Relaxed structures: amorphous Ge39Si11Sb6Te44

A learned potential made each cell by melting and quenching, and DFT then relaxed it at 0 K.

A cell of the glass, with its volume free (39 Ge, 6 Sb, 11 Si and 44 Te atoms), relaxed in r2SCAN+rVV10:
100
Lattice="14.524 0 0 0 14.524 0 0 0 14.524" pbc="T T T"
Te 8.47 0.249 0.039
Si 5.955 0.195 0.078
Te 8.544 6.831 0.107
Te 3.258 12.18 0.071
Te 4.398 8.226 0.283
Te 11.835 1.523 0.407
Ge 0.536 3.632 0.762
Si 1.965 1.759 0.937
Ge 7.157 10.895 1.151
Ge 12.986 7.867 1.348
Ge 3.146 6.275 1.422
Ge 10.985 9.395 1.608
Ge 4.878 4.529 1.747
Te 12.492 11.507 1.883
Te 0.64 14.496 2.145
Te 11.922 5.596 2.209
Si 3.717 2.497 2.297
Ge 5.857 9.128 2.306
Te 5.189 0.424 2.546
Ge 7.677 7.382 2.512
Ge 13.774 3.818 2.82
Te 8.711 3.428 2.947
Ge 0.192 8.427 3.115
Te 1.797 10.469 3.057
Te 8.153 12.25 3.189
Ge 1.783 6.591 3.476
Ge 9.673 8.434 3.617
Sb 6.666 5.172 3.706
Ge 7.66 1.13 3.938
Te 12.188 1.994 4.104
Ge 4.079 9.487 4.085
Si 0.88 4.566 4.347
Ge 2.558 2.816 4.378
Si 1.346 0.759 4.452
Ge 11.759 11.199 4.461
Ge 11.257 6.987 5.038
Te 8.125 10.102 4.969
Sb 3.775 7.027 5.114
Te 13.278 8.913 5.271
Te 2.726 13.364 5.353
Ge 11.565 4.297 5.702
Ge 13.921 0.946 5.85
Te 9.891 0.306 5.918
Ge 6.365 2.051 5.929
Te 13.576 12.822 5.99
Te 4.955 10.923 6.125
Si 4.001 2.522 6.258
Te 14.17 4.972 6.494
Te 6.812 7.212 6.999
Si 3.672 0.38 7.119
Te 2.478 7.946 7.371
Ge 10.642 10.464 7.429
Ge 11.306 13.009 7.393
Te 6.133 14.309 7.399
Sb 7.738 3.746 7.457
Te 10.797 7.459 7.829
Ge 4.904 8.908 7.937
Te 3.547 4.221 8.032
Ge 13.846 2.008 8.207
Te 11.452 3.426 8.319
Sb 9.305 1.51 8.46
Si 8.511 7.324 8.875
Te 12.939 10.399 9.041
Te 8.707 11.329 9.064
Te 2.212 0.486 9.162
Ge 0.186 12.615 9.283
Ge 5.787 3.846 9.373
Te 2.727 10.895 9.389
Te 12.516 14.417 9.375
Ge 4.106 13.198 10.177
Ge 8.5 9.153 10.425
Te 5.008 8.043 10.549
Te 8.643 5.471 10.62
Ge 0.269 4.549 10.715
Te 5.973 1.476 10.753
Ge 6.031 5.598 11.232
Te 14.489 8.223 11.44
Te 10.161 2.087 11.566
Te 10.74 8.321 11.672
Ge 12.441 10.407 11.687
Te 0.25 1.921 11.787
Ge 8.678 14.058 11.79
Te 6.389 11.91 11.896
Sb 2.108 10.05 11.994
Te 2.567 5.115 12.094
Te 0.301 12.414 12.21
Ge 12.023 0.208 12.301
Ge 6.801 9.241 12.29
Ge 2.769 13.49 12.36
Te 12.652 5.156 12.546
Te 10.649 12.412 12.76
Ge 4.95 1.909 13.108
Ge 2.535 1.278 13.184
Si 13.441 3.014 13.71
Ge 14.187 7.009 13.808
Te 6.096 4.12 13.967
Sb 9.153 9.591 14.103
Ge 9.452 2.813 14.167
Si 1.553 5.563 14.322
Si 5.749 12.389 14.305

A cell of the glass, with its volume free (39 Ge, 6 Sb, 11 Si and 44 Te atoms), relaxed in r2SCAN+rVV10:
100
Lattice="14.4571 0 0 0 14.4571 0 0 0 14.4571" pbc="T T T"
Te 12.442 7.53 0.365
Sb 2.518 12.283 0.613
Ge 9.358 4.811 0.698
Te 2.494 7.949 0.66
Te 5.401 11.564 0.835
Ge 9.652 7.328 0.957
Te 13.719 12.581 1.01
Te 10.343 10.84 1.06
Ge 14.337 5.635 1.265
Te 6.567 7.837 1.332
Ge 14.439 1.858 1.465
Ge 5.55 3.876 1.454
Ge 12.802 3.666 1.696
Si 1.991 10.024 1.912
Te 2.108 3.232 2.068
Te 10.099 0.516 2.34
Ge 12.04 9.222 2.368
Ge 14.16 10.525 2.581
Ge 8.821 12.531 2.712
Te 5.775 1.628 2.853
Ge 6.077 10.064 3.016
Ge 0.16 14.335 3.019
Ge 9.101 3.984 3.096
Sb 5.06 5.878 3.216
Te 2.832 13.953 3.339
Si 8.189 1.833 3.489
Ge 11.463 3.842 3.681
Ge 10.43 7.736 3.666
Te 14.297 6.7 3.77
Te 3.346 9.747 4.049
Sb 7.759 5.968 4.241
Si 11.986 6.002 4.514
Te 10.783 12.26 4.632
Te 6.162 12.925 4.588
Si 2.434 11.996 4.935
Te 14.362 11.75 4.961
Te 0.172 1.681 5.112
Te 3.598 4.021 5.193
Ge 12.097 2.137 5.28
Si 10.823 0.11 5.569
Ge 8.641 1.087 5.777
Te 9.699 9.073 5.824
Ge 2.182 6.225 5.938
Ge 5.958 3.465 6.347
Te 6.004 8.413 6.36
Si 6.955 14.079 6.606
Si 7.484 6.343 6.816
Ge 11.721 5.776 6.886
Te 14.264 8.709 6.943
Ge 0.083 13.917 7.199
Sb 8.974 3.247 7.308
Te 3.29 12.421 7.25
Ge 11.623 3.342 7.363
Ge 4.036 7.002 7.548
Ge 9.689 7.074 7.507
Te 0.869 4.737 7.739
Te 11.822 13.734 7.77
Te 5.25 1.09 7.908
Si 13.617 6.543 8.061
Te 7.939 12.293 8.134
Te 5.861 5.147 8.48
Ge 5.367 10.412 8.666
Ge 1.035 12.081 8.762
Ge 12.339 1.607 9.01
Ge 0.896 9.645 9.102
Te 0.428 1.256 9.332
Te 3.287 8.518 9.7
Te 11.23 10.241 9.657
Ge 8.699 2.432 9.81
Ge 10.039 7.829 9.917
Te 7.292 8.911 9.944
Ge 6.623 1.174 10.207
Te 3.256 3.54 10.366
Te 12.817 6.695 10.47
Ge 7.127 13.184 10.47
Te 10.551 0.881 10.811
Ge 13.48 9.304 10.783
Te 4.93 11.944 11.036
Te 8.809 4.68 11.118
Sb 1.591 13.135 11.189
Te 13.253 12.677 11.33
Si 5.191 2.538 11.588
Te 5.146 6.426 12.207
Si 6.555 4.371 12.309
Ge 6.983 10.002 12.369
Te 13.186 3.838 12.495
Ge 2.739 5.159 12.502
Te 8.629 12.331 12.518
Ge 10.747 10.43 12.591
Te 1.953 10.595 12.646
Te 9.209 8.142 12.812
Ge 13.62 10.57 13.032
Te 14.346 1.414 13.319
Te 4.239 1.169 13.487
Te 7.759 1.295 13.746
Sb 10.588 0.894 13.917
Ge 4.934 9.073 14.01
Ge 11.262 3.446 14.304
Ge 3.58 3.566 14.4
Si 7.378 3.767 14.366

A cell of the glass, with its volume free (39 Ge, 6 Sb, 11 Si and 44 Te atoms), relaxed in r2SCAN+rVV10:
100
Lattice="14.4444 0 0 0 14.4444 0 0 0 14.4444" pbc="T T T"
Te 3.426 10.375 0.126
Te 2.592 2.385 0.183
Sb 8.983 5.556 0.154
Ge 14.291 8.436 0.263
Te 12.975 3.007 0.547
Ge 3.763 0.017 0.628
Sb 11.996 7.078 0.805
Te 10.517 13.935 0.815
Ge 3.965 7.826 0.897
Ge 10.823 9.504 0.952
Ge 0.632 10.77 0.985
Te 8.869 3.021 1.423
Te 6.534 6.109 1.563
Ge 0.368 1.391 1.746
Te 1.442 6.914 1.742
Te 5.725 0.969 2.116
Te 12.501 11.092 2.241
Ge 7.22 13.088 2.244
Ge 6.232 8.786 2.277
Te 1.966 13.211 2.321
Te 8.801 9.949 2.588
Ge 3.359 10.952 2.762
Sb 10.999 3.391 3.222
Ge 10.615 0.691 3.29
Ge 1.573 9.061 3.404
Te 4.314 4.657 3.729
Te 0.612 3.129 3.901
Te 5.685 11.639 3.909
Te 8.144 5.892 4.003
Te 12.992 14.083 3.978
Ge 13.629 9.52 4.1
Ge 4.203 0.249 4.307
Ge 8.312 14.262 4.383
Te 11.88 7.549 4.581
Ge 6.401 7.82 4.648
Ge 7.198 3.372 4.713
Ge 3.156 2.58 4.806
Ge 10.141 9.902 5.011
Ge 2.237 7.84 5.446
Si 14.232 1.232 5.478
Ge 4.375 6.611 5.569
Ge 6.341 0.778 5.761
Te 9.731 3.168 5.844
Te 9.427 12.626 6.135
Te 13.42 11.158 6.163
Te 1.605 14.059 6.192
Ge 0.662 6.033 6.286
Te 8.023 8.898 6.452
Ge 9.385 6.158 6.667
Si 13.156 7.384 6.873
Te 3.063 9.734 7.122
Te 2.612 3.29 7.294
Te 6.27 3.785 7.311
Te 12.941 2.209 7.431
Te 5.402 13.16 7.452
Ge 4.291 5.694 7.965
Si 13.682 9.426 7.976
Ge 7.88 12.77 8.338
Ge 2.243 0.917 8.394
Si 7.768 5.569 8.435
Te 11.484 6.253 8.414
Te 1.357 6.404 8.861
Si 1.404 8.955 8.866
Te 8.684 0.71 9.03
Te 6.174 7.331 9.176
Si 0.063 1.585 9.327
Te 1.005 12.324 9.318
Sb 9.834 8.998 9.449
Te 11.503 12.729 9.403
Ge 4.31 0.045 9.548
Si 12.195 10.273 9.64
Sb 6.036 2.122 10.047
Ge 8.101 11.107 10.255
Ge 13.659 13.958 10.263
Te 8.865 4.505 10.461
Te 5.462 10.623 10.454
Te 3.9 3.866 10.99
Ge 2.386 9.153 11.121
Te 0.098 3.244 11.181
Si 4.161 12.679 11.226
Si 2.057 11.562 11.498
Ge 8.996 0.114 11.645
Te 10.969 1.857 11.825
Ge 2.32 1.819 11.936
Ge 12.913 10.351 11.949
Si 9.823 8.393 12.003
Te 0.014 8.134 12.054
Ge 7.336 5.356 12.464
Te 11.377 6.433 12.522
Ge 8.85 12.108 12.473
Te 7.444 8.035 12.747
Te 6.739 1.199 12.781
Te 3.959 6.833 12.895
Te 14.193 14.27 12.95
Ge 10.658 10.38 13.084
Ge 0.239 11.684 13.109
Ge 5.199 13.517 13.217
Ge 5.111 4.452 13.403
Si 12.001 0.969 13.9
Sb 6.812 11.654 14.262

A cell of the glass, with its volume free (39 Ge, 6 Sb, 11 Si and 44 Te atoms), relaxed in r2SCAN+rVV10:
100
Lattice="14.4768 0 0 0 14.4768 0 0 0 14.4768" pbc="T T T"
Ge 10.937 8.118 0.026
Te 3.796 3.111 0.182
Te 10.95 5.063 0.213
Te 6.93 10.891 0.157
Te 8.667 2.072 0.347
Sb 5.18 8.442 0.411
Te 1.162 10.675 0.677
Te 12.3 0.806 0.894
Ge 0.397 0.372 1.009
Ge 5.456 0.931 1.009
Ge 1.821 6.54 1.213
Si 9.304 11.125 1.29
Te 6.382 6.103 1.438
Ge 0.307 4.474 1.561
Ge 3.896 5.262 1.804
Ge 1.741 2.338 2.025
Te 12.975 7.801 2.035
Te 9.216 13.438 2.128
Te 3.895 13.566 2.135
Si 1.864 8.798 2.258
Ge 0.671 12.686 2.407
Te 9.022 8.989 2.606
Te 4.288 9.209 2.949
Te 12.639 11.753 2.888
Te 6.121 2.214 3.241
Ge 13.274 5.429 3.289
Te 10.547 2.384 3.811
Ge 7.505 12.466 3.993
Ge 2.975 4.91 4.131
Ge 0.827 8.562 4.426
Ge 12.928 9.51 4.423
Ge 3.497 0.007 4.534
Te 0.064 2.321 4.587
Si 7.155 0.338 4.714
Ge 0.765 6.108 4.675
Ge 1.462 13.12 4.75
Ge 2.753 2.444 4.75
Te 9.567 6.297 4.786
Ge 10.411 8.841 4.91
Ge 11.659 4.48 5.076
Ge 11.93 13.304 5.105
Ge 8.852 1.786 5.689
Te 4.517 6.306 5.715
Ge 14.122 14.472 5.776
Te 6.299 9.848 5.858
Te 7.104 3.744 6.037
Ge 5.365 14.05 6.133
Te 9.24 12.471 6.157
Te 2.403 9.355 6.36
Si 1.188 11.54 6.511
Te 13.098 11.294 6.745
Si 0.007 5.678 6.923
Sb 8.813 9.808 6.987
Si 2.986 2.798 7.164
Ge 13.399 3.46 7.19
Ge 9.139 5.232 7.332
Ge 5.063 11.799 7.354
Te 13.031 7.696 7.47
Si 3.771 4.942 7.696
Te 10.303 1.446 7.805
Si 0.328 0.116 8.128
Te 4.657 1.16 8.222
Ge 0.976 2.384 8.374
Te 7.32 6.898 8.427
Ge 6.8 2.815 8.504
Te 1.787 6.327 8.728
Ge 11.03 6.46 8.721
Sb 2.107 12.702 8.671
Te 7.078 12.553 8.999
Ge 5.71 4.956 9.098
Te 12.329 4.247 9.645
Te 12.848 14.439 9.788
Ge 8.406 1.252 9.859
Te 4.477 9.228 9.918
Te 10.991 10.572 9.872
Te 0.522 11.037 10.303
Ge 0.239 4.916 10.524
Ge 10.868 8.079 10.731
Ge 5.882 11.187 10.836
Sb 1.589 2.675 10.984
Te 9.02 3.837 11.112
Te 4.721 5.346 11.403
Si 14.102 1.081 11.689
Te 5.785 1.273 11.808
Sb 2.647 10.154 11.933
Ge 9.863 11.591 11.961
Te 9.834 14.133 12.027
Ge 7.78 10.32 12.196
Te 8.657 7.855 12.257
Te 4.175 12.544 12.266
Te 12.977 8.305 12.444
Si 14.235 6.115 12.511
Sb 6.526 3.73 12.925
Te 2.062 6.847 13.134
Te 0.919 13.863 13.097
Ge 12.567 2.204 13.197
Si 10.277 3.09 13.193
Ge 7.357 14.443 13.646
Ge 13.415 4.408 14.002
Te 11.284 11.014 14.143

A cell of the glass, with its volume free (39 Ge, 6 Sb, 11 Si and 44 Te atoms), relaxed in r2SCAN+rVV10:
100
Lattice="14.3907 0 0 0 14.3907 0 0 0 14.3907" pbc="T T T"
Ge 7.596 13.067 0.4
Si 0.257 7.441 0.673
Te 1.56 12.064 0.893
Te 5.163 13.987 0.923
Te 5.989 9.937 0.972
Te 9.304 4.048 1.24
Sb 5.574 2.512 1.253
Te 12.801 2.028 1.43
Ge 2.46 8.145 1.48
Ge 10.213 1.561 1.579
Sb 2.685 2.758 1.599
Te 12.808 9.031 1.581
Te 14.011 5.247 1.784
Te 5.481 5.927 2.006
Te 9.367 7.583 2.413
Si 1.782 10.206 2.543
Te 12.589 13.095 2.482
Sb 8.842 12.023 2.605
Ge 3.205 6.511 3.242
Ge 12.197 6.657 3.233
Si 10.324 14.102 3.205
Te 1.915 0.658 3.309
Ge 7.815 5.114 3.448
Ge 4.395 13.707 3.726
Ge 2.869 4.179 3.784
Ge 14.132 9.752 3.778
Te 6.641 2.506 4.02
Te 3.258 11.194 4.292
Te 11.162 4.478 4.602
Ge 8.449 8.679 4.575
Te 5.913 9.362 4.58
Si 13.222 11.835 4.588
Te 7.133 12.562 4.854
Te 0.593 3.993 5.138
Ge 13.576 7.705 5.093
Ge 4.479 3.214 5.383
Ge 10.534 0.045 5.578
Ge 3.382 0.967 5.698
Te 3.28 7.277 5.731
Te 0.778 12.814 5.908
Ge 11.286 12.097 5.977
Ge 9.948 9.979 6.067
Te 7.945 6.653 6.234
Ge 11.914 2.113 6.341
Si 10.412 6.091 6.415
Sb 8.084 0.181 6.622
Ge 0.852 6.386 6.583
Ge 11.63 8.203 6.555
Ge 1.595 2.254 6.92
Ge 4.791 5.085 7.138
Si 5.911 9.726 7.195
Te 4.43 11.852 7.372
Ge 13.838 1.393 7.828
Ge 8.241 10.189 7.846
Si 14.107 13.411 8.154
Te 10.29 2.603 8.399
Si 10.632 5.108 8.505
Te 12.039 12.041 8.462
Te 5.095 1.182 8.584
Te 2.786 3.9 8.649
Ge 8.28 12.592 8.576
Te 0.461 9.281 8.73
Si 12.553 8.177 8.784
Ge 2.161 7.086 8.936
Te 4.954 8.159 8.949
Te 13.04 5.659 9.073
Ge 5.923 13.129 9.092
Te 7.228 4.235 9.472
Ge 8.751 8.626 9.722
Ge 8.969 6.073 10.019
Ge 3.086 11.073 9.979
Ge 1.122 12.838 10.064
Sb 14.301 2.627 10.319
Te 11.158 9.179 10.662
Si 3.926 0.913 10.822
Te 9.343 13.426 10.796
Si 1.574 0.68 10.889
Ge 5.026 4.818 11.047
Te 7.037 9.71 11.535
Te 4.714 12.87 11.478
Ge 1.676 7.145 11.564
Te 12.064 1.637 11.73
Te 13.664 12.039 11.764
Te 10.293 5.855 12.258
Te 5.239 2.39 12.356
Te 2.737 9.508 12.459
Ge 8.263 11.845 12.608
Te 13.666 7.288 12.74
Ge 0.447 3.577 12.911
Ge 8.459 3.917 12.892
Te 6.554 5.848 13.003
Te 2.571 5.185 13.215
Te 1.282 0.895 13.411
Ge 0.365 10.348 13.584
Ge 13.084 14.329 13.587
Te 9.132 0.625 13.806
Te 10.196 10.752 14.021
Ge 12.512 4.074 14.058
Sb 8.238 8.606 14.148
Ge 4.474 7.913 14.297

A cell of the glass, with its volume free (39 Ge, 6 Sb, 11 Si and 44 Te atoms), relaxed in r2SCAN+rVV10:
100
Lattice="14.4723 0 0 0 14.4723 0 0 0 14.4723" pbc="T T T"
Te 6.024 1.034 0.058
Te 3.912 12.207 0.077
Sb 8.366 11.033 0.176
Si 2.184 1.641 0.348
Te 12.577 7.559 0.316
Te 4.883 4.897 0.376
Te 9.254 13.678 0.639
Ge 2.3 7.582 0.762
Te 8.744 3.144 0.86
Te 4.699 8.611 0.973
Si 0.156 0.761 1.163
Ge 11.322 4.05 1.409
Ge 1.472 5.302 1.462
Ge 3.132 3.447 1.63
Ge 0.382 12.948 1.7
Te 9.877 9.753 2.137
Ge 7.665 5.425 2.202
Te 1.24 9.324 2.384
Ge 12.804 11.606 2.395
Ge 11.194 1.668 2.605
Ge 11.016 13.515 2.589
Te 6.457 11.641 2.749
Te 10.314 6.096 3.119
Sb 13.253 8.103 3.065
Te 2.608 13.401 3.111
Te 13.888 1.782 3.429
Te 14.249 5.483 3.443
Ge 4.912 9.555 3.423
Te 6.989 7.941 3.946
Te 4.01 5.915 4.128
Te 6.121 0.276 4.289
Sb 3.309 3.16 4.261
Si 7.639 4.018 4.292
Ge 8.387 10.52 4.305
Ge 9.718 12.692 4.538
Te 9.677 2.429 4.823
Si 5.793 2.684 4.836
Te 14.084 11.617 4.906
Sb 0.774 14.177 5.15
Ge 3.357 10.649 5.24
Ge 8.453 0.115 5.456
Ge 10.214 6.066 5.814
Ge 7.922 5.256 6.354
Ge 6.667 7.385 6.475
Sb 11.456 12.012 6.493
Te 12.171 4.465 6.597
Ge 4.24 6.659 6.619
Te 0.267 8.218 6.642
Te 10.684 8.491 6.645
Te 5.652 11.242 6.64
Te 12.247 0.225 6.892
Ge 2.845 8.683 6.9
Te 1.318 3.92 6.973
Te 5.311 2.715 7.415
Ge 14.169 5.858 7.652
Te 2.168 12.68 7.906
Ge 3.573 4.731 8.03
Te 7.883 0.152 8.061
Ge 8.323 8.407 8.165
Ge 7.434 4.085 8.498
Ge 9.705 12.638 8.524
Ge 4.295 11.368 8.859
Ge 9.238 2.351 9.182
Si 13.029 14.138 9.216
Ge 3.485 9.01 9.424
Te 8.243 10.707 9.523
Si 0.336 12.591 9.709
Te 3.275 1.487 9.899
Te 13.79 2.014 9.853
Ge 11.527 4.027 9.863
Te 9.645 6.576 9.89
Te 6.025 8.185 9.982
Ge 6.017 5.573 10.161
Te 13.759 5.935 10.232
Te 14.052 10.229 10.155
Ge 3.579 5.197 10.51
Ge 1.839 7.085 10.501
Te 11.063 13.502 10.629
Te 5.515 12.684 10.807
Te 8.068 1.393 11.375
Si 3.576 14.136 11.575
Ge 1.262 13.586 11.69
Si 3.516 3.155 11.756
Ge 7.851 5.615 11.791
Te 3.508 9.752 12.022
Si 0.134 1.227 12.122
Te 11.326 4.157 12.575
Te 10.458 10.362 12.606
Ge 8.8 3.528 12.679
Ge 10.558 7.593 12.671
Ge 1.688 8.052 12.823
Ge 14.383 9.82 12.799
Ge 5.708 3.209 12.939
Si 1.543 2.878 12.973
Te 0.072 4.76 13.786
Te 8.105 7.296 13.752
Sb 1.205 11.99 13.81
Si 3.809 0.186 13.858
Te 12.792 0.723 13.858
Ge 12.443 10.238 14.367
